Relaxed structures from a DFT study of these cases:
- (cyclopentadienyl)tris(dimethylamido)hafnium adsorbed on a full inhibitor layer of diethyl sulfide (bound by Et2S → C2H5S* + C2H5*; 2.7 per nm²) on bare W(110)
- the reaction HfCp(NMe2)3 → C11H22HfN3* + H* (by C-H scission; HfCp(NMe2)3 = (cyclopentadienyl)tris(dimethylamido)hafnium) at a full inhibitor layer of diethyl sulfide (bound by Et2S → C2H5S* + C2H5*; 2.7 per nm²) on bare W(110)
- the reaction [C2H5S]* + HfCp(NMe2)3 → NMe2* + [C2H5S]Hf(C5H5)(NMe2)2 (HfCp(NMe2)3 = (cyclopentadienyl)tris(dimethylamido)hafnium) at a full inhibitor layer of diethyl sulfide (bound by Et2S → C2H5S* + C2H5*; 2.7 per nm²) on bare W(110)
- the reaction HfCp(NMe2)3 → Hf(C5H5)(NMe2)2* + NMe2* (HfCp(NMe2)3 = (cyclopentadienyl)tris(dimethylamido)hafnium) at a full inhibitor layer of diethyl sulfide (bound by Et2S → C2H5S* + C2H5*; 2.7 per nm²) on bare W(110)
- (cyclopentadienyl)tris(dimethylamido)hafnium adsorbed on a full inhibitor layer of diethyl sulfide (bound by Et2S → C2H5S* + C2H5*; 2.7 per nm²), less one molecule per cell, on bare W(110)
- the reaction HfCp(NMe2)3 → C11H22HfN3* + H* (by C-H scission; HfCp(NMe2)3 = (cyclopentadienyl)tris(dimethylamido)hafnium) at a full inhibitor layer of diethyl sulfide (bound by Et2S → C2H5S* + C2H5*; 2.7 per nm²), less one molecule per cell, on bare W(110)

They can include metastable forms and reference structures, such as a clean host or a free molecule. Learned potentials proposed many of the starting structures, and made any amorphous part.

A slab (C27H63HfN3S4W84), relaxed in r2SCAN+rVV10 with the first 42 atoms held:
182
Lattice="12.9382 0 0 -5.9863 11.47 0 0 0 30" pbc="T T F"
W 3.862 0.273 6
W 11.586 0.819 6
W 6.373 1.365 6
W 1.159 1.912 6
W 8.883 2.458 6
W 3.669 3.004 6
W -1.545 3.55 6
W 6.179 4.096 6
W 0.965 4.643 6
W 8.69 5.189 6
W 3.476 5.735 6
W -1.738 6.281 6
W 5.986 6.827 6
W 0.772 7.374 6
W 8.497 7.92 6
W 3.283 8.466 6
W -1.931 9.012 6
W 5.793 9.558 6
W 0.579 10.104 6
W -4.635 10.651 6
W 3.09 11.197 6
W 0 0 8.235
W 7.724 0.546 8.235
W 2.51 1.092 8.235
W 10.235 1.639 8.235
W 5.021 2.185 8.235
W -0.193 2.731 8.235
W 7.531 3.277 8.235
W 2.317 3.823 8.235
W 10.042 4.37 8.235
W 4.828 4.916 8.235
W -0.386 5.462 8.235
W 7.338 6.008 8.235
W 2.124 6.554 8.235
W -3.09 7.101 8.235
W 4.635 7.647 8.235
W -0.579 8.193 8.235
W 7.145 8.739 8.235
W 1.931 9.285 8.235
W -3.283 9.832 8.235
W 4.441 10.378 8.235
W -0.772 10.924 8.235
W -1.55 3.536 10.444
W 3.094 11.18 10.448
W 3.854 0.253 10.503
W 11.587 0.815 10.46
W 6.362 1.35 10.465
W 1.176 1.904 10.472
W 8.877 2.466 10.464
W 3.648 3.009 10.458
W 6.187 4.084 10.451
W 0.965 4.662 10.476
W 8.691 5.182 10.48
W 3.467 5.726 10.484
W -1.745 6.271 10.475
W 5.98 6.828 10.451
W 0.765 7.375 10.467
W 8.501 7.936 10.486
W 3.272 8.448 10.489
W -1.93 9.031 10.493
W 5.793 9.556 10.463
W 0.582 10.099 10.476
W -4.629 10.656 10.488
W -0.029 0.08 12.627
W 7.689 0.504 12.606
W 10.194 1.604 12.642
W 5.026 2.156 12.589
W -0.245 2.77 12.57
W 4.842 4.894 12.616
W 7.347 5.969 12.618
W -3.003 7.108 12.639
W -0.566 8.122 12.622
W 7.177 8.716 12.644
W 4.428 10.311 12.64
W 2.479 1.135 12.736
W 7.529 3.235 12.676
W 2.298 3.763 12.725
W 10.016 4.296 12.739
W -0.385 5.419 12.658
W 2.118 6.484 12.729
W 4.706 7.691 12.651
W 1.923 9.291 12.693
W -0.841 10.896 12.75
W -3.316 9.846 12.806
S 11.2 0.251 14.438
S 6.589 1.755 14.403
S 8.96 5.744 14.408
S 3.924 6.254 14.403
C 1.087 8.086 14.417
C -1.005 4.141 14.458
N 2.419 2.534 14.581
H -0.59 3.115 14.627
H 7.301 8.443 14.618
H 2.321 9.973 14.602
H 10.863 3.939 14.728
H -0.004 7.968 14.669
C -4.671 9.063 14.682
C -1.619 10.186 14.726
H 1.47 7.107 14.776
H -2.708 9.898 14.754
H 4.362 3.337 14.945
H 0.536 1.649 15.017
H -4.003 8.281 15.039
H -1.187 9.235 15.066
C 1.717 9.214 15.214
H 0.678 5.167 15.383
C 1.379 2.105 15.528
C 3.454 3.07 15.482
C -0.404 5.067 15.497
H -0.869 6.055 15.486
H -5.493 10.907 15.495
H 3.921 0.614 15.67
H 0.967 9.832 15.709
C -4.916 10.046 15.823
H 2.45 8.844 15.933
C -1.513 11.175 15.893
H 8.986 2.189 15.999
H 6.821 3.553 15.964
H 3.066 3.971 15.979
C 6.857 2.474 16.121
H 6.237 6.253 16.09
C 4.79 11.079 16.146
H -0.474 11.456 16.078
H 1.795 1.345 16.202
H 1.038 2.938 16.161
C 4.14 6.679 16.219
H 5.202 10.069 16.183
H -3.978 10.423 16.233
H 3.702 11.023 16.164
H 3.699 2.352 16.276
C 9.13 5.504 16.265
H 4.207 7.767 16.253
H 10.087 4.997 16.393
H 8.33 4.809 16.524
H -0.558 4.656 16.59
C 8.165 1.991 16.696
H 5.993 2.171 16.717
C 5.392 6.014 16.742
H 3.227 6.35 16.725
H 7.482 9.567 16.652
H 5.279 4.929 16.759
H -3.094 7.48 16.788
H -1.905 10.746 16.826
H 8.131 0.915 16.879
H 8.099 7.288 16.928
H 0.057 8.031 16.998
H 10.989 1.543 17.085
C 9.053 6.782 17.068
C 11.326 0.512 17.229
H 12.417 0.513 17.227
H 8.383 2.485 17.649
H -1.094 6.851 17.612
H 5.621 6.353 17.757
C -0.279 7.524 17.912
H 9.157 6.554 18.134
H 10.985 0.177 18.215
H 3.806 3.669 18.231
H 2.305 8.227 18.258
H 2.494 1.679 18.421
H 10.029 4.278 18.511
N 0.797 6.778 18.549
H -0.708 8.28 18.586
H 3.146 5.229 18.717
Hf 0.217 4.858 18.833
N 1.809 3.607 18.913
C 3.151 4.164 18.958
H 0.861 1.736 19.088
C 1.819 7.658 19.064
C 1.854 2.181 19.159
C -2.168 4.298 19.295
H 11.433 2.175 19.378
H 2.589 7.094 19.592
C -1.452 3.173 19.784
H 1.396 8.391 19.768
H 3.605 4.042 19.953
H -2.187 6.424 19.985
C -1.819 5.415 20.099
H 2.266 1.956 20.156
C -0.631 3.598 20.84
C -0.823 4.996 21.023
H 0.066 2.982 21.388
H -0.361 5.609 21.781

A slab (C27H63HfN3S4W84), relaxed in r2SCAN+rVV10 with the first 42 atoms held:
182
Lattice="12.9382 0 0 -5.9863 11.47 0 0 0 30" pbc="T T F"
W 3.862 0.273 6
W 11.586 0.819 6
W 6.373 1.365 6
W 1.159 1.912 6
W 8.883 2.458 6
W 3.669 3.004 6
W -1.545 3.55 6
W 6.179 4.096 6
W 0.965 4.643 6
W 8.69 5.189 6
W 3.476 5.735 6
W -1.738 6.281 6
W 5.986 6.827 6
W 0.772 7.374 6
W 8.497 7.92 6
W 3.283 8.466 6
W -1.931 9.012 6
W 5.793 9.558 6
W 0.579 10.104 6
W -4.635 10.651 6
W 3.09 11.197 6
W 0 0 8.235
W 7.724 0.546 8.235
W 2.51 1.092 8.235
W 10.235 1.639 8.235
W 5.021 2.185 8.235
W -0.193 2.731 8.235
W 7.531 3.277 8.235
W 2.317 3.823 8.235
W 10.042 4.37 8.235
W 4.828 4.916 8.235
W -0.386 5.462 8.235
W 7.338 6.008 8.235
W 2.124 6.554 8.235
W -3.09 7.101 8.235
W 4.635 7.647 8.235
W -0.579 8.193 8.235
W 7.145 8.739 8.235
W 1.931 9.285 8.235
W -3.283 9.832 8.235
W 4.441 10.378 8.235
W -0.772 10.924 8.235
W -1.55 3.536 10.442
W 3.094 11.179 10.448
W 3.858 0.258 10.5
W 11.588 0.815 10.46
W 6.367 1.36 10.464
W 1.18 1.906 10.469
W 8.877 2.463 10.467
W 3.652 3.014 10.464
W 6.177 4.088 10.468
W 0.96 4.655 10.462
W 8.685 5.179 10.475
W 3.473 5.723 10.487
W -1.74 6.274 10.479
W 5.971 6.823 10.455
W 0.774 7.371 10.478
W 8.5 7.937 10.475
W 3.275 8.459 10.475
W -1.918 9.023 10.506
W 5.791 9.551 10.461
W 0.579 10.094 10.494
W -4.623 10.661 10.479
W -0.023 0.087 12.621
W 7.705 0.499 12.609
W 10.203 1.587 12.65
W 5.036 2.175 12.585
W -0.241 2.776 12.555
W 7.352 5.956 12.601
W 2.054 6.511 12.626
W -3.03 7.099 12.621
W 7.168 8.716 12.618
W 4.44 10.291 12.632
W 2.482 1.145 12.744
W 7.537 3.237 12.691
W 2.312 3.818 12.714
W 10.022 4.282 12.732
W 4.82 4.927 12.695
W -0.413 5.448 12.655
W 4.692 7.652 12.671
W -0.631 8.18 12.722
W 1.95 9.261 12.702
W -0.819 10.901 12.704
W -3.35 9.861 12.783
S 11.218 0.225 14.431
S 6.603 1.737 14.4
C -1.037 4.138 14.412
S 8.966 5.734 14.387
C 1.427 7.909 14.471
C -1.469 9.785 14.507
N 2.431 2.533 14.559
H -0.612 3.106 14.559
H 7.302 8.612 14.597
H 10.831 3.887 14.669
S 4.459 6.317 14.738
H 1.894 6.903 14.692
H -1.214 8.686 14.673
C -4.606 9.111 14.657
H -2.567 9.688 14.699
H 2.357 9.936 14.684
H 4.394 3.279 14.92
H 0.407 7.761 14.862
H 0.516 1.714 14.996
H -4.027 8.264 15.026
C 2.161 8.973 15.266
H 0.593 5.162 15.423
H 6.764 6.447 15.447
C 1.389 2.115 15.503
C 3.53 2.901 15.465
H -5.358 10.969 15.5
C -0.476 4.981 15.554
H -0.991 5.941 15.643
H 3.147 8.625 15.576
H 0.1 10.77 15.686
H 4.487 0.016 15.846
C -4.758 10.114 15.799
C -0.963 10.539 15.754
C 5.828 6.732 15.925
H 8.987 2.32 15.965
H 5.818 7.821 16.026
H 1.779 1.321 16.147
H 3.839 2.036 16.07
H 6.683 3.449 16.067
H 3.195 3.695 16.15
H 1.578 9.316 16.125
H -3.785 10.497 16.122
C 6.842 2.372 16.151
H 1.082 2.946 16.169
C 9.108 5.457 16.242
H 5.311 10.082 16.209
H 3.774 10.97 16.192
C 4.858 11.075 16.156
H 9.946 4.768 16.339
H -0.586 4.432 16.542
H 8.189 4.937 16.518
H 6.036 1.938 16.748
C 8.211 2.005 16.669
H -2.734 7.261 16.707
H 7.709 9.653 16.681
H -1.134 9.959 16.67
H 8.295 0.925 16.795
H 8.461 7.398 16.944
C 9.312 6.724 17.04
H 11.004 1.566 17.057
H 5.532 4.974 17.147
H 2.438 6.049 17.071
C 11.373 0.548 17.212
H 12.464 0.59 17.205
C 5.619 6.057 17.262
H 8.398 2.475 17.64
H 0.775 6.295 17.605
H 4.705 6.412 17.741
H 6.453 6.261 17.942
C 1.788 6.082 17.958
H 9.43 6.48 18.099
H 11.061 0.224 18.21
H 2.557 2.218 18.248
H 10.142 4.146 18.248
H 2.121 0.51 18.257
H 3.883 4.348 18.578
H 2.114 6.929 18.58
N 1.822 4.838 18.705
C 2.176 1.413 18.882
Hf 0.239 3.622 19.026
C 10.761 4.142 19.13
H -1.36 6.225 19.217
C 3.113 4.595 19.32
N 0.866 1.737 19.436
H -5.683 11.185 19.581
H 2.913 1.225 19.677
C -1.46 5.249 19.671
H 10.49 2.072 19.896
H 3.458 5.48 19.873
C 10.907 3.059 20.033
H 3.053 3.767 20.03
C 0.377 0.617 20.206
H 12.329 0.82 20.62
C -0.83 4.825 20.866
H 1.057 0.377 21.037
C -1.191 3.47 21.087
H -0.203 5.428 21.505
H -0.859 2.861 21.915

A slab (C16H40S4W84), relaxed in r2SCAN+rVV10 with the first 42 atoms held:
144
Lattice="12.9382 0 0 -5.9863 11.47 0 0 0 25" pbc="T T F"
W 3.862 0.273 6
W 11.586 0.819 6
W 6.373 1.365 6
W 1.159 1.912 6
W 8.883 2.458 6
W 3.669 3.004 6
W -1.545 3.55 6
W 6.179 4.096 6
W 0.965 4.643 6
W 8.69 5.189 6
W 3.476 5.735 6
W -1.738 6.281 6
W 5.986 6.827 6
W 0.772 7.374 6
W 8.497 7.92 6
W 3.283 8.466 6
W -1.931 9.012 6
W 5.793 9.558 6
W 0.579 10.104 6
W -4.635 10.651 6
W 3.09 11.197 6
W 0 0 8.235
W 7.724 0.546 8.235
W 2.51 1.092 8.235
W 10.235 1.639 8.235
W 5.021 2.185 8.235
W -0.193 2.731 8.235
W 7.531 3.277 8.235
W 2.317 3.823 8.235
W 10.042 4.37 8.235
W 4.828 4.916 8.235
W -0.386 5.462 8.235
W 7.338 6.008 8.235
W 2.124 6.554 8.235
W -3.09 7.101 8.235
W 4.635 7.647 8.235
W -0.579 8.193 8.235
W 7.145 8.739 8.235
W 1.931 9.285 8.235
W -3.283 9.832 8.235
W 4.441 10.378 8.235
W -0.772 10.924 8.235
W 3.657 3.022 10.443
W 3.858 0.266 10.496
W 11.588 0.815 10.472
W 6.366 1.366 10.47
W 1.167 1.891 10.451
W 8.874 2.466 10.47
W -1.546 3.531 10.452
W 6.175 4.085 10.481
W 0.96 4.649 10.458
W 8.687 5.178 10.484
W 3.485 5.737 10.471
W -1.736 6.267 10.489
W 5.973 6.822 10.461
W 0.775 7.376 10.477
W 8.501 7.93 10.482
W 3.276 8.467 10.474
W -1.919 9.018 10.504
W 5.792 9.552 10.467
W 0.575 10.102 10.495
W -4.631 10.642 10.466
W 3.093 11.185 10.455
W -0.024 0.073 12.636
W 7.686 0.513 12.62
W 2.477 1.107 12.615
W -0.18 2.771 12.612
W 2.316 3.842 12.589
W 7.351 5.958 12.617
W 2.065 6.54 12.614
W -3.029 7.091 12.64
W 7.162 8.716 12.632
W 4.433 10.296 12.642
W 10.206 1.596 12.652
W 4.962 2.198 12.654
W 7.528 3.244 12.691
W 10.051 4.27 12.748
W 4.803 4.923 12.714
W -0.397 5.437 12.655
W 4.692 7.656 12.674
W -0.629 8.175 12.719
W 1.944 9.272 12.702
W -0.831 10.906 12.701
W -3.348 9.829 12.777
S 11.227 0.257 14.417
S 6.563 1.764 14.397
C -0.967 4.106 14.44
S 8.969 5.707 14.407
C 1.415 7.924 14.467
C -1.474 9.799 14.507
H -0.469 3.092 14.613
H 7.259 8.729 14.626
H 10.909 3.815 14.685
S 4.403 6.298 14.731
H 1.882 6.925 14.698
H -1.202 8.71 14.689
C -4.622 9.172 14.673
H -2.571 9.685 14.697
H 2.342 9.96 14.671
H 0.394 7.778 14.857
H -4.084 8.313 15.078
C 2.143 8.998 15.257
H -5.179 11.155 15.422
H 0.627 5.119 15.529
C -0.453 4.975 15.602
H -0.932 5.958 15.595
H 6.673 6.294 15.557
H 3.127 8.655 15.577
C -0.985 10.585 15.741
H 0.079 10.811 15.68
H 4.465 0.065 15.803
C -4.708 10.236 15.773
H 8.87 2.268 16.046
C 5.729 6.624 15.988
H 6.587 3.456 16.06
H 5.773 7.709 16.113
H 1.553 9.348 16.107
H -3.713 10.509 16.133
C 6.725 2.377 16.15
C 4.947 11.27 16.2
C 9.102 5.41 16.262
H 5.429 10.3 16.335
H 3.867 11.147 16.29
H 9.932 4.712 16.371
H 8.176 4.898 16.524
H -0.663 4.501 16.57
H 7.672 9.866 16.645
H 5.878 1.955 16.695
C 8.062 1.98 16.726
H -2.754 7.225 16.715
H -1.166 10.026 16.668
H 8.115 0.9 16.87
H 11.018 1.834 16.917
H -0.379 0.975 17.004
H 8.444 7.334 17.004
C 11.48 0.866 17.125
H 5.272 4.853 17.145
C 9.309 6.673 17.065
C 5.393 5.928 17.293
H 8.229 2.461 17.694
H 4.456 6.306 17.708
H 6.181 6.088 18.035
H 9.468 6.416 18.117
H 11.278 0.611 18.169

A slab (C27H63HfN3S4W84, net moment 1 μB), relaxed in r2SCAN+rVV10 with the first 42 atoms held:
182
Lattice="12.9382 0 0 -5.9863 11.47 0 0 0 30" pbc="T T F"
W 3.862 0.273 6
W 11.586 0.819 6
W 6.373 1.365 6
W 1.159 1.912 6
W 8.883 2.458 6
W 3.669 3.004 6
W -1.545 3.55 6
W 6.179 4.096 6
W 0.965 4.643 6
W 8.69 5.189 6
W 3.476 5.735 6
W -1.738 6.281 6
W 5.986 6.827 6
W 0.772 7.374 6
W 8.497 7.92 6
W 3.283 8.466 6
W -1.931 9.012 6
W 5.793 9.558 6
W 0.579 10.104 6
W -4.635 10.651 6
W 3.09 11.197 6
W 0 0 8.235
W 7.724 0.546 8.235
W 2.51 1.092 8.235
W 10.235 1.639 8.235
W 5.021 2.185 8.235
W -0.193 2.731 8.235
W 7.531 3.277 8.235
W 2.317 3.823 8.235
W 10.042 4.37 8.235
W 4.828 4.916 8.235
W -0.386 5.462 8.235
W 7.338 6.008 8.235
W 2.124 6.554 8.235
W -3.09 7.101 8.235
W 4.635 7.647 8.235
W -0.579 8.193 8.235
W 7.145 8.739 8.235
W 1.931 9.285 8.235
W -3.283 9.832 8.235
W 4.441 10.378 8.235
W -0.772 10.924 8.235
W -1.552 3.536 10.445
W 3.096 11.178 10.447
W 3.857 0.257 10.5
W 11.588 0.815 10.461
W 6.366 1.359 10.462
W 1.179 1.907 10.47
W 8.877 2.463 10.467
W 3.65 3.013 10.464
W 6.177 4.088 10.467
W 0.958 4.656 10.463
W 8.684 5.181 10.474
W 3.474 5.722 10.487
W -1.74 6.272 10.479
W 5.971 6.822 10.457
W 0.775 7.373 10.475
W 8.5 7.937 10.477
W 3.277 8.459 10.474
W -1.918 9.024 10.505
W 5.793 9.55 10.463
W 0.58 10.094 10.493
W -4.622 10.661 10.48
W -0.021 0.091 12.62
W 7.708 0.497 12.607
W 5.035 2.172 12.58
W -0.242 2.779 12.561
W -0.413 5.45 12.646
W 7.354 5.953 12.606
W 2.056 6.51 12.624
W -3.031 7.102 12.622
W 7.168 8.715 12.622
W 4.441 10.289 12.633
W 10.202 1.585 12.652
W 7.537 3.234 12.687
W 2.313 3.813 12.716
W 10.018 4.285 12.736
W 4.822 4.925 12.694
W 4.695 7.649 12.672
W -0.633 8.181 12.712
W 1.952 9.26 12.701
W -0.818 10.902 12.704
W 2.481 1.145 12.75
W -3.349 9.86 12.784
S 11.223 0.224 14.428
S 6.603 1.728 14.394
C -1.068 4.153 14.396
S 8.967 5.741 14.397
C 1.426 7.904 14.467
C -1.467 9.783 14.504
N 2.437 2.526 14.554
H -0.622 3.141 14.583
H 10.799 3.879 14.642
H 7.292 8.634 14.609
S 4.449 6.307 14.734
H 1.894 6.899 14.693
H -1.21 8.685 14.668
C -4.61 9.12 14.665
H -2.566 9.682 14.697
H 2.359 9.933 14.672
H 4.414 3.239 14.909
H 0.407 7.76 14.86
H 0.508 1.752 15.013
H -4.039 8.27 15.043
C 2.16 8.971 15.257
H 0.508 5.229 15.446
C 1.376 2.173 15.512
C 3.542 2.885 15.456
C -0.566 5.049 15.54
H -1.077 6.016 15.534
H 6.744 6.436 15.479
H -5.34 10.996 15.496
H 3.145 8.624 15.57
H 0.1 10.764 15.687
H 4.489 0.013 15.845
C -4.744 10.138 15.797
C -0.963 10.535 15.753
H 9.002 2.314 15.928
C 5.799 6.707 15.947
H 6.7 3.453 16.042
H 3.831 2.024 16.077
C 6.859 2.377 16.135
H 1.083 3.04 16.123
H 3.222 3.695 16.128
H 5.782 7.794 16.067
H 1.578 9.319 16.114
H -3.766 10.52 16.105
H 1.75 1.407 16.199
H 5.347 10.107 16.224
H 3.801 10.977 16.205
C 4.883 11.094 16.162
H 9.903 4.714 16.348
C 9.093 5.435 16.252
H -0.734 4.57 16.517
H 8.154 4.946 16.515
C 8.231 2.012 16.643
H 6.057 1.949 16.741
H -2.708 7.212 16.732
H 7.73 9.69 16.69
H -1.137 9.956 16.669
H 8.312 0.932 16.784
H 11.023 1.601 17.026
H 8.494 7.372 17.009
H 5.503 4.923 17.135
C 9.336 6.682 17.07
C 11.393 0.588 17.202
H 12.484 0.633 17.201
H 2.366 5.681 17.168
C 5.569 6.005 17.269
H 8.429 2.493 17.606
H 4.638 6.334 17.732
H 0.764 6.045 17.818
H 6.384 6.212 17.97
C 1.788 5.788 18.1
H 9.475 6.408 18.12
H 11.077 0.283 18.203
H 1.817 0.207 18.315
H 10.399 3.977 18.288
H 2.438 1.852 18.437
H 3.825 3.998 18.529
H 2.214 6.642 18.649
N 1.815 4.582 18.899
C 2.025 1.025 19.022
C 10.857 3.97 19.264
C 3.156 4.267 19.359
Hf 0.298 3.379 19.522
H -1.254 6.037 19.472
H 2.807 0.673 19.713
N 0.815 1.42 19.728
H 6.963 10.941 19.724
C -1.444 5.067 19.909
H 3.608 5.12 19.886
H 10.42 1.911 19.994
H 3.141 3.427 20.062
C 10.83 2.892 20.188
C 0.257 0.284 20.424
H 12.286 0.559 20.959
C -1.028 4.642 21.194
H -5.018 11.342 21.154
C -1.454 3.301 21.365
H -0.51 5.241 21.926
H -1.28 2.695 22.242

A slab (C23H53HfN3S3W84), relaxed in r2SCAN+rVV10 with the first 42 atoms held:
167
Lattice="12.9382 0 0 -5.9863 11.47 0 0 0 30" pbc="T T F"
W 3.862 0.273 6
W 11.586 0.819 6
W 6.373 1.365 6
W 1.159 1.912 6
W 8.883 2.458 6
W 3.669 3.004 6
W -1.545 3.55 6
W 6.179 4.096 6
W 0.965 4.643 6
W 8.69 5.189 6
W 3.476 5.735 6
W -1.738 6.281 6
W 5.986 6.827 6
W 0.772 7.374 6
W 8.497 7.92 6
W 3.283 8.466 6
W -1.931 9.012 6
W 5.793 9.558 6
W 0.579 10.104 6
W -4.635 10.651 6
W 3.09 11.197 6
W 0 0 8.235
W 7.724 0.546 8.235
W 2.51 1.092 8.235
W 10.235 1.639 8.235
W 5.021 2.185 8.235
W -0.193 2.731 8.235
W 7.531 3.277 8.235
W 2.317 3.823 8.235
W 10.042 4.37 8.235
W 4.828 4.916 8.235
W -0.386 5.462 8.235
W 7.338 6.008 8.235
W 2.124 6.554 8.235
W -3.09 7.101 8.235
W 4.635 7.647 8.235
W -0.579 8.193 8.235
W 7.145 8.739 8.235
W 1.931 9.285 8.235
W -3.283 9.832 8.235
W 4.441 10.378 8.235
W -0.772 10.924 8.235
W 3.644 3.001 10.446
W 3.87 0.284 10.477
W 11.584 0.816 10.463
W 6.371 1.367 10.472
W 1.151 1.899 10.483
W 8.864 2.473 10.461
W -1.543 3.544 10.49
W 6.169 4.1 10.476
W 0.973 4.635 10.461
W 8.691 5.188 10.49
W 3.475 5.744 10.462
W -1.738 6.283 10.479
W 5.987 6.836 10.472
W 0.774 7.366 10.486
W 8.482 7.92 10.457
W 3.276 8.469 10.48
W -1.927 9.011 10.466
W 5.798 9.557 10.484
W 0.59 10.102 10.479
W -4.614 10.643 10.451
W 3.103 11.19 10.463
W 0.004 -0.001 12.616
W 7.675 0.558 12.617
W 10.238 1.669 12.649
W 5.002 2.231 12.632
W 2.296 3.824 12.601
W 4.773 4.904 12.601
W -0.527 8.219 12.645
W -3.271 9.785 12.603
W 2.513 1.067 12.735
W -0.172 2.739 12.653
W 7.538 3.356 12.72
W 10.003 4.314 12.711
W -0.388 5.401 12.668
W 7.283 6.002 12.656
W 2.124 6.57 12.675
W -3.032 7.117 12.662
W 4.65 7.641 12.661
W 7.156 8.731 12.687
W 1.932 9.3 12.727
W 4.418 10.341 12.659
W -0.799 10.923 12.671
S 11.36 0.395 14.37
S 6.621 1.829 14.377
S -2.053 5.774 14.419
C 6.373 7.451 14.378
C 1.16 8 14.42
C -2.527 11.026 14.388
H 5.272 7.342 14.643
H 2.469 1.606 14.683
H 6.785 6.431 14.669
H 1.573 6.985 14.711
H 0.075 7.917 14.705
H 7.434 9.396 14.72
H 2.308 9.929 14.694
H -2.962 10.044 14.733
H -1.435 10.915 14.689
C 2.852 0.673 15.23
C 6.985 8.517 15.279
C 1.81 9.081 15.276
H 5.071 4.664 15.502
H 2.708 3.441 15.692
H 1.985 0.315 15.787
H 3.587 1.118 15.908
H 0.08 2.282 15.945
H 7.812 8.121 15.873
H 2.626 8.674 15.875
H 6.224 8.982 15.913
H 1.074 9.599 15.896
H 11.325 2.767 16.017
C 4.22 5.026 16.07
H 8.497 0.561 16.233
C 11.625 0.652 16.207
C 6.72 1.765 16.224
C 2.972 4.372 16.171
C -2.373 5.744 16.249
H 8.807 2.296 16.266
H 9.48 5.647 16.326
C -0.876 2.079 16.439
H -2.269 7.891 16.419
H 6.049 0.952 16.516
H 6.394 11.388 16.497
C 8.148 1.511 16.646
H 6.318 2.709 16.597
H -1.9 4.841 16.634
H 10.679 0.414 16.694
H 6.764 5.27 16.814
C 4.145 6.23 16.817
H -0.758 7.063 16.82
C -1.846 7.005 16.9
C 2.135 5.152 17.001
H 4.945 6.945 16.952
H 1.111 4.924 17.265
C 2.859 6.308 17.392
H -0.766 2.284 17.508
H 8.228 1.474 17.737
H 7.905 4.225 17.662
C 7.11 4.973 17.804
H 1.946 1.21 17.912
H -2.111 7.026 17.961
H 2.494 7.093 18.038
H 4.274 0.451 18.221
H 7.584 5.849 18.278
H 1.48 2.804 18.524
Hf 3.996 4.338 18.498
N 6.034 4.45 18.614
C 2.14 1.95 18.703
N 3.527 2.363 18.736
C 4.401 1.239 18.982
H 5.447 1.551 18.967
H 1.83 1.494 19.657
H 7.298 3.205 19.774
C 6.556 4.007 19.9
H 4.405 6.921 19.915
H 4.196 0.772 19.958
N 3.434 5.1 20.317
H 7.05 4.829 20.441
H 5.757 3.627 20.543
C 3.758 6.464 20.67
H 2.86 7.097 20.768
H 2.416 3.435 21.081
C 2.632 4.472 21.341
H 1.672 4.993 21.493
H 4.293 6.513 21.631
H 3.15 4.473 22.313
